Relaxed structures from a DFT study of the reaction O-Hf(NEtMe)3* + H2O + H2O → O-Hf(NEtMe)2(OH)* + HNEtMe + H2O (co-reactant's ligand exchange; following O-H* + Hf(NEtMe)4 → O-Hf(NEtMe)3* + HNEtMe; the grafted Hf is bonded to one O and one OH of the surface) on α-cristobalite SiO2(101) with 4.9 single silanols per nm²

They can include metastable forms and reference structures, such as a clean host or a free molecule. Learned potentials proposed many of the starting structures, and made any amorphous part.

A slab (C9H43HfN3O66Si32), relaxed in r2SCAN+rVV10 with the first 40 atoms held:
154
Lattice="12.8567 0 0 -2.0524 12.6918 0 0 0 27.5" pbc="T T F"
H 7.08 2.814 6
H 3.353 5.987 6
H -0.375 9.16 6
H 8.755 12.333 6
H 1.73 0.184 6.474
H 10.859 3.357 6.474
H 7.132 6.53 6.474
H 3.405 9.703 6.474
O 5.86 1.102 7.332
O 2.133 4.275 7.332
O 11.262 7.448 7.332
O 7.535 10.621 7.332
Si 6.589 2.542 7.355
Si 2.862 5.715 7.355
Si -0.866 8.888 7.355
Si 8.264 12.061 7.355
Si 2.254 0.295 7.843
O 9.267 0.518 7.773
Si 11.383 3.467 7.843
O 5.539 3.691 7.773
Si 7.656 6.64 7.843
O 1.812 6.864 7.773
Si 3.929 9.813 7.843
O 10.941 10.037 7.773
O 0 2.816 7.898
O 9.129 5.989 7.898
O 5.402 9.162 7.898
O 1.675 12.335 7.898
Si 5.232 0.017 8.345
O 2.383 1.84 8.29
Si 1.505 3.19 8.345
O 11.512 5.013 8.29
Si 10.634 6.363 8.345
O 7.785 8.186 8.29
Si 6.907 9.536 8.345
O 4.058 11.358 8.29
O 7.806 2.577 8.414
O 4.078 5.75 8.414
O 0.351 8.923 8.414
O 9.481 12.096 8.414
Si 9.098 1.717 8.845
Si 5.382 4.894 8.848
O 10.408 2.666 8.868
O 6.681 5.853 8.863
Si 1.651 8.063 8.851
O 2.952 9.021 8.863
Si 10.781 11.237 8.857
O -0.776 12.196 8.862
O 5.242 0.698 9.805
O 1.509 3.786 9.848
O 10.677 7 9.826
O 6.923 10.19 9.823
O 8.826 1.129 10.323
O 1.48 7.457 10.338
O 5.23 4.32 10.35
O 10.609 10.656 10.356
O 5.535 8.474 11.222
O 1.766 11.702 11.184
Si 4.59 0.429 11.25
Si 0.905 3.571 11.331
O 9.319 5.278 11.251
Si 10.052 6.722 11.282
Si 6.301 9.896 11.276
O 0.125 2.161 11.406
O 8.997 7.895 11.632
O 3.599 1.626 11.67
O -0.09 4.794 11.681
O 5.246 11.049 11.692
Si 9.416 1.277 11.821
O 10.871 0.599 11.872
Si 5.757 4.527 11.868
Si 1.984 7.694 11.86
Si -1.746 10.848 11.889
O 7.225 3.905 12.105
O 3.456 7.072 12.108
O -0.263 10.251 12.106
O 9.576 2.828 12.237
O 2.118 9.267 12.177
O 5.8 0.439 12.33
O 5.861 6.089 12.262
Si 1.29 10.648 12.332
O -1.667 12.402 12.305
Si 12.335 1.051 12.404
O 2.104 3.622 12.421
Si 8.783 4.227 12.368
O 11.21 6.774 12.407
Si 5 7.448 12.362
O 7.48 9.919 12.38
Si 5.036 12.258 12.735
O 8.395 0.503 12.823
Si 3.434 2.78 12.8
O 4.726 3.751 12.832
Si -0.319 5.936 12.813
O 0.95 6.944 12.849
Si 8.793 9.048 12.752
O 10.08 10.02 12.834
O 1.639 11.311 13.747
O 9.008 4.87 13.849
O 5.201 8.142 13.828
O 12.165 1.569 13.907
H 6.309 1.734 14.178
H 9.917 4.841 14.181
H 6.113 8.134 14.155
O 8.422 8.366 14.188
O 4.618 11.674 14.223
O 3.182 2.183 14.278
O -0.657 5.301 14.259
H -0.087 2.178 14.389
H 8.84 7.522 14.39
H 4.883 10.773 14.447
H -0.065 4.64 14.674
H 2.473 8.691 14.747
H -0.595 12.273 14.706
H 3.934 1.865 14.91
H 1.732 3.012 14.905
H -0.651 10.597 15.234
C 6.287 1.859 15.258
O 0.865 3.237 15.3
H 6.266 2.938 15.436
H 10.057 11.698 15.505
Hf 2.377 11.911 15.461
C -0.67 11.64 15.592
H 7.225 1.466 15.673
N 5.112 1.197 15.833
C 2.068 8.604 15.756
H 1.123 9.154 15.797
H 1.843 7.552 15.935
H 0.93 2.789 16.173
C 10.833 11.878 16.25
N 0.529 11.893 16.429
H 12.767 0.208 16.609
N 3.362 10.536 16.574
H 4 8.547 16.682
C 3.068 9.127 16.77
H 3.694 3.302 16.864
H 2.017 0.92 17.033
H 10.658 11.196 17.083
C 4.962 1.575 17.246
H 5.369 3.717 17.216
H 5.392 10.401 17.163
H 4.721 12.033 17.176
O 1.569 1.703 17.444
C 4.484 10.983 17.378
C 4.561 3.033 17.473
H 4.21 0.92 17.706
H 0.148 10.202 17.67
C 0.416 11.266 17.746
H 5.902 1.383 17.786
H 2.697 8.961 17.795
H 2.25 2.146 17.956
H 1.368 11.327 18.278
H -0.345 11.751 18.367
H 4.322 3.203 18.526
H 4.283 10.888 18.455

A slab (C9H43HfN3O66Si32), relaxed in r2SCAN+rVV10 with the first 40 atoms held:
154
Lattice="12.8567 0 0 -2.0524 12.6918 0 0 0 27.5" pbc="T T F"
H 7.08 2.814 6
H 3.353 5.987 6
H -0.375 9.16 6
H 8.755 12.333 6
H 1.73 0.184 6.474
H 10.859 3.357 6.474
H 7.132 6.53 6.474
H 3.405 9.703 6.474
O 5.86 1.102 7.332
O 2.133 4.275 7.332
O 11.262 7.448 7.332
O 7.535 10.621 7.332
Si 6.589 2.542 7.355
Si 2.862 5.715 7.355
Si -0.866 8.888 7.355
Si 8.264 12.061 7.355
Si 2.254 0.295 7.843
O 9.267 0.518 7.773
Si 11.383 3.467 7.843
O 5.539 3.691 7.773
Si 7.656 6.64 7.843
O 1.812 6.864 7.773
Si 3.929 9.813 7.843
O 10.941 10.037 7.773
O 0 2.816 7.898
O 9.129 5.989 7.898
O 5.402 9.162 7.898
O 1.675 12.335 7.898
Si 5.232 0.017 8.345
O 2.383 1.84 8.29
Si 1.505 3.19 8.345
O 11.512 5.013 8.29
Si 10.634 6.363 8.345
O 7.785 8.186 8.29
Si 6.907 9.536 8.345
O 4.058 11.358 8.29
O 7.806 2.577 8.414
O 4.078 5.75 8.414
O 0.351 8.923 8.414
O 9.481 12.096 8.414
Si 9.098 1.717 8.848
O 10.408 2.666 8.868
Si 5.382 4.894 8.852
O 6.681 5.852 8.863
Si 1.651 8.067 8.853
O 2.954 9.02 8.863
Si 10.781 11.238 8.856
O -0.776 12.196 8.862
O 5.27 0.67 9.811
O 10.657 7.001 9.824
O 6.939 10.191 9.817
O 1.501 3.775 9.859
O 8.828 1.137 10.331
O 5.223 4.34 10.361
O 1.469 7.496 10.354
O 10.602 10.664 10.355
Si 4.571 0.438 11.238
O 5.493 8.499 11.2
O 1.72 11.726 11.211
Si 0.879 3.57 11.338
O 9.271 5.287 11.251
Si 10.007 6.731 11.27
Si 6.27 9.917 11.25
O 0.063 2.176 11.396
O 3.596 1.682 11.541
O 8.95 7.906 11.612
O 5.221 11.096 11.6
O -0.094 4.814 11.685
Si 9.368 1.291 11.846
O 10.825 0.62 11.945
Si 5.703 4.557 11.893
Si 1.951 7.746 11.881
Si 11.076 10.858 11.896
O 3.419 7.117 12.135
O -0.302 10.266 12.139
O 7.17 3.942 12.162
O 2.08 9.312 12.233
O 9.512 2.844 12.263
O 5.808 6.121 12.286
O -1.706 12.415 12.313
O 5.753 0.453 12.351
Si 12.308 1.067 12.414
Si 8.734 4.253 12.387
O 11.168 6.788 12.39
Si 4.964 7.493 12.361
O 7.426 9.93 12.38
Si 1.243 10.696 12.384
O 2.05 3.569 12.464
Si 8.743 9.057 12.736
Si 4.99 12.248 12.705
O 8.337 0.508 12.831
Si 3.413 2.737 12.753
O 4.643 3.79 12.835
Si -0.352 5.969 12.796
O 10.026 10.03 12.815
O 0.908 6.982 12.854
O 5.183 8.229 13.808
O 1.546 11.375 13.796
O 12.189 1.603 13.925
O 8.993 4.919 13.854
O 3.34 1.85 14.098
H 9.916 4.923 14.149
H 6.096 8.218 14.131
O 4.585 11.526 14.13
O -0.714 5.349 14.248
O 8.378 8.36 14.167
H 4.762 10.576 14.197
H 8.765 7.496 14.342
H 6.042 1.829 14.372
H -0.039 2.188 14.381
H -0.107 4.735 14.703
H 1.586 0.198 14.887
H 3.2 2.23 14.993
H 1.159 9.004 14.961
H -0.925 10.468 15.049
H 10.452 11.407 15.245
C 6.321 1.845 15.425
H 7.413 1.72 15.491
Hf 2.443 11.912 15.489
O 0.516 3.359 15.663
C -1.442 11.171 15.703
H 6.09 2.859 15.784
C -0.641 12.452 15.873
H 3.279 8.199 16.035
C 1.211 8.775 16.027
H 1.364 3.073 16.077
N 5.624 0.81 16.158
H 0.859 7.75 16.156
H -0.161 3.175 16.321
H 0.796 0.485 16.432
H 5.146 9.47 16.437
N 3.184 10.254 16.409
O 2.777 2.315 16.633
C 2.624 8.916 16.554
H 0.524 9.438 16.554
N 0.663 12.334 16.551
H 2.874 1.282 16.655
H -1.642 10.675 16.655
H 5.046 11.209 16.734
C 4.548 10.258 16.921
H 3.554 2.66 17.082
H 7.127 0.725 17.62
C 6.025 0.757 17.557
H 2.645 8.633 17.619
H 5.732 2.876 17.991
H 4.576 10.062 18.003
C 0.512 12.003 17.963
H 3.625 12.507 18
H 0.047 11.022 18.124
C 5.524 1.902 18.44
H 1.942 0.057 18.48
H 1.485 11.979 18.458
H 4.452 1.813 18.632
H 6.023 1.881 19.412

A slab (C9H43HfN3O66Si32), relaxed in r2SCAN+rVV10 with the first 40 atoms held:
154
Lattice="12.8567 0 0 -2.0524 12.6918 0 0 0 27.5" pbc="T T F"
H 7.08 2.814 6
H 3.353 5.987 6
H -0.375 9.16 6
H 8.755 12.333 6
H 1.73 0.184 6.474
H 10.859 3.357 6.474
H 7.132 6.53 6.474
H 3.405 9.703 6.474
O 5.86 1.102 7.332
O 2.133 4.275 7.332
O 11.262 7.448 7.332
O 7.535 10.621 7.332
Si 6.589 2.542 7.355
Si 2.862 5.715 7.355
Si -0.866 8.888 7.355
Si 8.264 12.061 7.355
Si 2.254 0.295 7.843
O 9.267 0.518 7.773
Si 11.383 3.467 7.843
O 5.539 3.691 7.773
Si 7.656 6.64 7.843
O 1.812 6.864 7.773
Si 3.929 9.813 7.843
O 10.941 10.037 7.773
O 0 2.816 7.898
O 9.129 5.989 7.898
O 5.402 9.162 7.898
O 1.675 12.335 7.898
Si 5.232 0.017 8.345
O 2.383 1.84 8.29
Si 1.505 3.19 8.345
O 11.512 5.013 8.29
Si 10.634 6.363 8.345
O 7.785 8.186 8.29
Si 6.907 9.536 8.345
O 4.058 11.358 8.29
O 7.806 2.577 8.414
O 4.078 5.75 8.414
O 0.351 8.923 8.414
O 9.481 12.096 8.414
Si 9.099 1.718 8.843
O 10.408 2.667 8.868
Si 5.382 4.893 8.851
O 6.681 5.852 8.863
Si 1.651 8.065 8.852
O 2.954 9.021 8.863
Si 10.782 11.238 8.855
O -0.776 12.198 8.862
O 5.234 0.69 9.809
O 10.667 7.002 9.824
O 6.932 10.185 9.823
O 1.511 3.773 9.857
O 8.827 1.128 10.319
O 1.476 7.48 10.347
O 5.227 4.327 10.356
O 10.617 10.651 10.351
O 9.317 5.259 11.243
O 5.526 8.46 11.205
O 1.743 11.706 11.207
Si 4.573 0.43 11.252
Si 0.909 3.561 11.344
Si 10.034 6.712 11.273
Si 6.29 9.882 11.263
O 0.113 2.157 11.412
O 8.964 7.871 11.627
O 3.595 1.637 11.666
O -0.082 4.794 11.685
O 5.228 11.037 11.654
Si 9.411 1.267 11.818
O 10.867 0.595 11.877
Si 5.738 4.528 11.881
Si 1.975 7.714 11.871
Si -1.752 10.835 11.887
O 7.21 3.91 12.119
O 3.443 7.081 12.114
O -0.272 10.239 12.129
O 2.114 9.282 12.216
O 5.79 0.424 12.328
O 9.555 2.816 12.251
O 5.844 6.089 12.283
O -1.671 12.388 12.309
Si 12.336 1.038 12.404
Si 8.771 4.222 12.368
O 11.196 6.776 12.392
Si 4.987 7.452 12.361
O 7.455 9.904 12.383
Si 1.275 10.661 12.368
O 2.085 3.589 12.458
Si 8.772 9.032 12.741
Si 5.029 12.236 12.707
O 8.393 0.473 12.805
Si 3.426 2.761 12.833
O 4.705 3.756 12.843
Si -0.328 5.948 12.799
O 10.057 10.002 12.805
O 0.935 6.959 12.852
O 9.011 4.878 13.843
O 5.191 8.173 13.816
O 1.604 11.333 13.784
O 12.168 1.54 13.916
H 6.4 1.739 14.049
H 9.932 4.891 14.141
H 6.1 8.157 14.148
O -0.688 5.328 14.25
O 8.416 8.354 14.184
O 4.625 11.623 14.187
O 3.248 2.105 14.292
H -0.097 2.139 14.414
H 8.82 7.501 14.372
H 4.848 10.7 14.366
H -0.094 4.686 14.686
H 1.603 0.094 14.896
H 4.037 1.923 14.893
H 2.222 8.735 14.9
H -0.731 10.309 14.941
C 6.481 1.866 15.124
H 10.583 11.137 15.147
H 6.496 2.948 15.29
Hf 2.468 11.995 15.436
H 7.451 1.464 15.452
O 0.43 3.267 15.624
C -1.305 10.951 15.612
N 5.358 1.23 15.811
C 1.909 8.708 15.946
C -0.593 12.275 15.85
H 1.004 9.311 16.05
H 1.21 2.901 16.119
H -0.296 3.172 16.25
H 1.651 7.676 16.189
H 0.798 0.228 16.45
H -1.485 10.407 16.541
N 0.715 12.174 16.522
N 3.389 10.588 16.566
H 3.904 8.57 16.719
H 4.5 3.566 16.812
C 3.019 9.212 16.848
H 2.543 1.312 16.937
H 5.433 10.302 17.035
H 4.907 11.987 17.005
C 5.373 1.607 17.229
O 2.17 2.163 17.279
H 6.169 3.643 17.333
C 4.596 10.974 17.276
H 2.935 2.702 17.494
C 5.231 3.112 17.489
H 4.569 1.072 17.745
H 6.31 1.274 17.705
H 2.721 9.115 17.905
H 0.22 10.662 17.948
C 0.587 11.695 17.895
H 4.459 10.945 18.367
H 1.555 11.717 18.399
H 4.927 3.295 18.523
H -0.109 12.324 18.467

A slab (C9H43HfN3O66Si32), relaxed in r2SCAN+rVV10 with the first 40 atoms held:
154
Lattice="12.8567 0 0 -2.0524 12.6918 0 0 0 27.5" pbc="T T F"
H 7.08 2.814 6
H 3.353 5.987 6
H -0.375 9.16 6
H 8.755 12.333 6
H 1.73 0.184 6.474
H 10.859 3.357 6.474
H 7.132 6.53 6.474
H 3.405 9.703 6.474
O 5.86 1.102 7.332
O 2.133 4.275 7.332
O 11.262 7.448 7.332
O 7.535 10.621 7.332
Si 6.589 2.542 7.355
Si 2.862 5.715 7.355
Si -0.866 8.888 7.355
Si 8.264 12.061 7.355
Si 2.254 0.294 7.843
O 9.266 0.518 7.774
Si 11.383 3.467 7.843
O 5.539 3.691 7.774
Si 7.656 6.64 7.843
O 1.812 6.864 7.774
Si 3.929 9.813 7.843
O 10.942 10.037 7.774
O 0 2.816 7.898
O 9.129 5.989 7.898
O 5.402 9.162 7.898
O 1.675 12.335 7.898
Si 5.232 0.017 8.345
O 2.383 1.84 8.29
Si 1.505 3.19 8.345
O 11.512 5.013 8.29
Si 10.634 6.363 8.345
O 7.785 8.186 8.29
Si 6.907 9.536 8.345
O 4.058 11.358 8.29
O 7.806 2.577 8.414
O 4.078 5.75 8.414
O 0.351 8.923 8.414
O 9.48 12.096 8.414
Si 9.104 1.72 8.844
Si 1.651 8.063 8.849
Si 10.785 11.238 8.849
O 10.408 2.673 8.867
Si 5.379 4.89 8.851
O 6.679 5.85 8.863
O 2.953 9.02 8.862
O -0.779 12.203 8.862
O 5.24 0.697 9.807
O 1.516 3.81 9.836
O 10.64 7.002 9.831
O 6.901 10.193 9.822
O 8.909 1.123 10.335
O 5.207 4.293 10.339
O 1.469 7.455 10.333
O 10.636 10.639 10.342
O 1.753 11.731 11.21
Si 4.573 0.461 11.256
O 0.068 2.213 11.342
Si 0.886 3.613 11.305
O 9.232 5.343 11.287
Si 10.007 6.762 11.292
O 5.509 8.537 11.293
Si 6.274 9.958 11.288
O 3.579 1.671 11.637
O -0.111 4.843 11.629
O 8.984 7.958 11.667
O 5.263 11.154 11.681
Si 9.426 1.342 11.845
Si 1.992 7.709 11.846
Si 5.706 4.515 11.864
Si -1.694 10.861 11.86
O 10.882 0.691 12.087
O 7.172 3.877 12.108
O 3.449 7.056 12.083
O 2.146 9.278 12.143
O -0.232 10.255 12.131
O 9.57 2.902 12.221
O 5.857 6.088 12.192
O -1.609 12.437 12.204
O 5.774 0.482 12.345
Si 12.421 1.081 12.38
O 2.044 3.63 12.426
Si 8.711 4.264 12.383
O 11.18 6.803 12.405
Si 4.988 7.436 12.37
O 7.483 10.006 12.362
Si 1.329 10.66 12.366
Si 8.794 9.151 12.74
O 8.38 0.599 12.847
Si 3.376 2.78 12.818
O 4.653 3.784 12.839
Si -0.331 5.981 12.762
O 0.936 6.979 12.836
O 10.097 10.094 12.812
Si 5.018 12.324 12.77
O 1.694 11.28 13.781
O 12.532 1.607 13.926
O 8.903 4.863 13.881
O 5.16 8.02 13.875
H 6.2 1.844 14.23
O 3.083 2.126 14.248
H 9.804 4.858 14.227
O -0.665 5.317 14.212
H 6.049 8.004 14.244
O 8.411 8.581 14.229
H 0.566 1.622 14.304
O 4.669 11.754 14.258
H 9.479 0.808 14.624
H -0.025 4.708 14.587
H 9.014 7.968 14.658
H 2.859 8.891 14.801
H 5.427 11.304 14.755
H 3.814 1.756 14.879
H -0.208 12.617 14.889
H 10.955 0.849 15.032
H 7.282 10.084 15.097
H -1.056 10.279 15.124
H 10.492 11.469 15.167
O 10.084 0.548 15.331
C 6.124 1.961 15.309
H 5.975 3.032 15.494
O 6.775 10.819 15.467
H 7.39 11.584 15.496
Hf 2.553 11.814 15.511
C -1.486 11.101 15.702
N 5.009 1.177 15.849
H 7.085 1.678 15.76
H 2.479 7.533 15.847
C 2.522 8.623 15.806
C -0.457 12.216 15.876
H 1.509 9.009 15.955
H 1.138 0.351 16.45
N 0.778 11.793 16.52
H 4.072 3.627 16.708
H 4.475 8.728 16.712
H 11.032 10.709 16.662
N 3.563 10.615 16.787
H 2.758 2.472 16.943
C 3.477 9.172 16.854
C 4.722 1.619 17.231
C 3.739 2.78 17.311
H 5.669 1.9 17.712
H 5.453 10.754 17.722
H 4.531 12.256 17.684
H 4.321 0.785 17.814
C 4.441 11.17 17.797
H 3.142 8.864 17.859
C 0.578 11.425 17.906
H -0.081 10.553 18.024
H 3.63 3.119 18.344
H 1.533 11.173 18.37
H 0.126 12.25 18.48
H 4.066 10.973 18.814

A slab (C9H39HfN3O64Si32), relaxed in r2SCAN+rVV10 with the first 40 atoms held:
148
Lattice="12.8567 0 0 -2.0524 12.6918 0 0 0 27.5" pbc="T T F"
H 7.08 2.814 6
H 3.353 5.987 6
H -0.375 9.16 6
H 8.755 12.333 6
H 1.73 0.184 6.474
H 10.859 3.357 6.474
H 7.132 6.53 6.474
H 3.405 9.703 6.474
O 5.86 1.102 7.332
O 2.133 4.275 7.332
O 11.262 7.448 7.332
O 7.535 10.621 7.332
Si 6.589 2.542 7.355
Si 2.862 5.715 7.355
Si -0.866 8.888 7.355
Si 8.264 12.061 7.355
Si 2.254 0.294 7.843
O 9.266 0.518 7.774
Si 11.383 3.467 7.843
O 5.539 3.691 7.774
Si 7.656 6.64 7.843
O 1.812 6.864 7.774
Si 3.929 9.813 7.843
O 10.942 10.037 7.774
O 0 2.816 7.898
O 9.129 5.989 7.898
O 5.402 9.162 7.898
O 1.675 12.335 7.898
Si 5.232 0.017 8.345
O 2.383 1.84 8.29
Si 1.505 3.19 8.345
O 11.512 5.013 8.29
Si 10.634 6.363 8.345
O 7.785 8.186 8.29
Si 6.907 9.536 8.345
O 4.058 11.358 8.29
O 7.806 2.577 8.414
O 4.078 5.75 8.414
O 0.351 8.923 8.414
O 9.48 12.096 8.414
Si 9.11 1.722 8.848
Si 10.779 11.239 8.849
O 10.408 2.681 8.862
Si 5.376 4.89 8.856
O 6.679 5.846 8.864
Si 1.65 8.065 8.853
O 2.953 9.019 8.864
O -0.775 12.193 8.864
O 1.521 3.864 9.802
O 10.663 7.01 9.822
O 6.919 10.163 9.831
O 5.239 0.619 9.85
O 8.954 1.152 10.347
O 10.567 10.665 10.342
O 5.185 4.303 10.353
O 1.448 7.49 10.35
O 0.106 2.169 11.22
Si 0.857 3.605 11.24
O 9.162 5.369 11.212
Si 4.59 0.4 11.316
Si 9.972 6.77 11.252
O 5.431 8.536 11.265
Si 6.241 9.94 11.276
O 1.702 11.705 11.314
O -0.187 4.79 11.579
O 8.964 7.983 11.583
O 5.257 11.172 11.605
O 3.61 1.64 11.657
Si 9.421 1.398 11.878
Si 5.653 4.532 11.889
Si 1.907 7.701 11.889
Si 11.047 10.871 11.872
O 7.126 3.926 12.15
O 3.373 7.08 12.145
O -0.357 10.218 12.106
O 10.89 0.797 12.167
O 9.532 2.971 12.234
O 5.765 6.104 12.228
O -1.664 12.435 12.249
O 2.034 3.661 12.337
O 2.016 9.263 12.276
Si 12.449 1.142 12.372
Si 8.671 4.327 12.358
O 11.117 6.764 12.397
Si 4.919 7.471 12.38
O 7.397 9.93 12.407
Si 1.174 10.64 12.419
O 5.743 0.365 12.456
Si -0.412 5.903 12.735
Si 8.733 9.09 12.744
O 8.347 0.648 12.808
Si 3.324 2.783 12.772
O 0.849 6.911 12.832
O 9.979 10.115 12.823
Si 5.078 12.273 12.785
O 4.614 3.764 12.869
O -0.126 1.833 13.825
O 8.902 5.023 13.819
O 5.104 8.092 13.869
O 1.361 11.261 13.891
H 0.812 1.872 14.082
H 9.814 4.993 14.144
H 6.001 8.328 14.134
O 2.839 2.149 14.176
O -0.74 5.16 14.151
H 8.689 7.42 14.234
O 8.457 8.354 14.171
H -0.414 4.258 14.253
O 5.094 11.628 14.254
H 2.52 8.732 14.609
H 4.423 11.076 14.705
H 3.395 1.659 14.85
H 6.085 0.919 15.017
H -1.029 10.109 14.955
H -1.435 11.828 15.097
H 5.414 2.538 15.21
H 10.241 10.594 15.536
C -1.556 10.846 15.565
C 5.563 1.575 15.712
C 2.348 8.51 15.662
H 2.361 7.425 15.776
Hf 1.808 11.668 15.761
H 1.343 8.851 15.94
N 4.302 0.968 16.154
H 4.395 8.728 16.252
H 2.699 3.291 16.418
N 3.467 10.61 16.351
C 3.42 9.155 16.517
H 6.23 1.748 16.567
H 4.347 3.701 16.901
H 5.496 10.796 16.922
C -1.044 10.848 16.989
N 0.353 11.226 17.08
H 4.545 12.268 17.093
C 3.461 3.129 17.18
C 4.507 11.184 17.197
C 3.773 1.645 17.352
H -1.185 9.85 17.433
H 3.249 8.918 17.58
H -1.644 11.539 17.602
H 2.864 1.124 17.66
H 3.094 3.531 18.126
H 4.503 1.534 18.169
H 4.338 10.942 18.257
C 0.84 11.167 18.451
H 1.894 11.461 18.513
H 0.756 10.155 18.868
H 0.276 11.848 19.103

A slab (C9H39HfN3O64Si32), relaxed in r2SCAN+rVV10 with the first 40 atoms held:
148
Lattice="12.8567 0 0 -2.0524 12.6918 0 0 0 27.5" pbc="T T F"
H 7.08 2.814 6
H 3.353 5.987 6
H -0.375 9.16 6
H 8.755 12.333 6
H 1.73 0.184 6.474
H 10.859 3.357 6.474
H 7.132 6.53 6.474
H 3.405 9.703 6.474
O 5.86 1.102 7.332
O 2.133 4.275 7.332
O 11.262 7.448 7.332
O 7.535 10.621 7.332
Si 6.589 2.542 7.355
Si 2.862 5.715 7.355
Si -0.866 8.888 7.355
Si 8.264 12.061 7.355
Si 2.254 0.294 7.843
O 9.266 0.518 7.774
Si 11.383 3.467 7.843
O 5.539 3.691 7.774
Si 7.656 6.64 7.843
O 1.812 6.864 7.774
Si 3.929 9.813 7.843
O 10.942 10.037 7.774
O 0 2.816 7.898
O 9.129 5.989 7.898
O 5.402 9.162 7.898
O 1.675 12.335 7.898
Si 5.232 0.017 8.345
O 2.383 1.84 8.29
Si 1.505 3.19 8.345
O 11.512 5.013 8.29
Si 10.634 6.363 8.345
O 7.785 8.186 8.29
Si 6.907 9.536 8.345
O 4.058 11.358 8.29
O 7.806 2.577 8.414
O 4.078 5.75 8.414
O 0.351 8.923 8.414
O 9.48 12.096 8.414
Si 9.107 1.72 8.852
O 10.407 2.676 8.865
Si 5.378 4.892 8.852
O 6.679 5.849 8.863
Si 1.651 8.063 8.851
O 2.952 9.021 8.863
Si 10.781 11.238 8.853
O -0.776 12.196 8.863
O 5.22 0.686 9.812
O 1.524 3.826 9.826
O 10.656 7.002 9.825
O 6.907 10.184 9.827
O 5.2 4.313 10.349
O 1.472 7.453 10.336
O 8.933 1.143 10.354
O 10.593 10.663 10.35
O 9.193 5.343 11.241
O 5.462 8.521 11.249
O 1.712 11.723 11.217
Si 4.54 0.449 11.254
O 0.069 2.172 11.258
Si 0.858 3.59 11.272
Si 9.982 6.758 11.264
Si 6.254 9.931 11.276
O 3.551 1.661 11.639
O -0.162 4.803 11.594
O 8.961 7.964 11.596
O 5.233 11.126 11.659
Si 9.41 1.362 11.887
Si 5.667 4.536 11.883
Si 1.938 7.701 11.868
Si 11.084 10.862 11.883
O 7.135 3.916 12.15
O -0.306 10.247 12.124
O 10.874 0.751 12.164
O 5.799 6.105 12.239
O 3.405 7.087 12.154
O 2.065 9.273 12.176
O 5.747 0.472 12.338
O 9.517 2.927 12.261
O -1.664 12.429 12.264
Si 12.427 1.121 12.394
O 2.002 3.619 12.41
Si 8.68 4.302 12.379
O 11.136 6.777 12.399
Si 4.952 7.47 12.38
O 7.424 9.955 12.393
Si 1.246 10.658 12.364
Si -0.385 5.927 12.741
Si 8.746 9.09 12.741
Si 5.001 12.313 12.725
O 8.344 0.582 12.83
Si 3.335 2.78 12.806
O 4.61 3.783 12.839
O 0.875 6.937 12.824
O 10.02 10.078 12.822
O 8.909 4.978 13.847
O 1.577 11.291 13.786
O -0.194 1.787 13.863
O 5.188 8.134 13.851
H 0.716 1.765 14.195
H 6.102 1.777 14.227
O 3.021 2.129 14.24
H 9.818 4.945 14.175
O -0.719 5.21 14.166
H 6.104 8.132 14.161
O 8.395 8.376 14.164
O 4.602 11.709 14.206
H -0.307 4.357 14.339
H 8.783 7.51 14.334
H 4.997 10.885 14.515
H 2.652 8.691 14.751
H 3.726 1.745 14.867
H -1.114 10.339 15.087
H -0.258 12.686 15.082
C 6.047 1.894 15.307
H 10.444 11.528 15.258
H 5.895 2.964 15.493
Hf 2.435 11.767 15.513
H 7.022 1.619 15.734
C -1.534 11.102 15.747
C 2.336 8.503 15.78
N 4.953 1.102 15.873
H 2.211 7.425 15.892
H 1.361 8.973 15.938
C -0.501 12.187 16.027
H 4.327 8.516 16.589
N 3.559 10.468 16.604
N 0.739 11.694 16.616
H 1.11 0.266 16.681
H 10.988 10.613 16.664
H 4.043 3.545 16.773
C 3.372 9.037 16.754
H 2.734 2.387 17.018
H 5.581 10.515 17.248
C 4.703 1.533 17.265
H 4.732 12.066 17.318
C 3.72 2.692 17.373
C 4.609 10.986 17.459
H 5.662 1.812 17.724
H 3.069 8.805 17.789
H 4.316 0.693 17.851
C 0.576 11.229 17.975
H -0.099 10.366 18.051
H 3.627 3.023 18.41
H 1.54 10.926 18.387
H 4.392 10.816 18.524
H 0.164 12.02 18.622
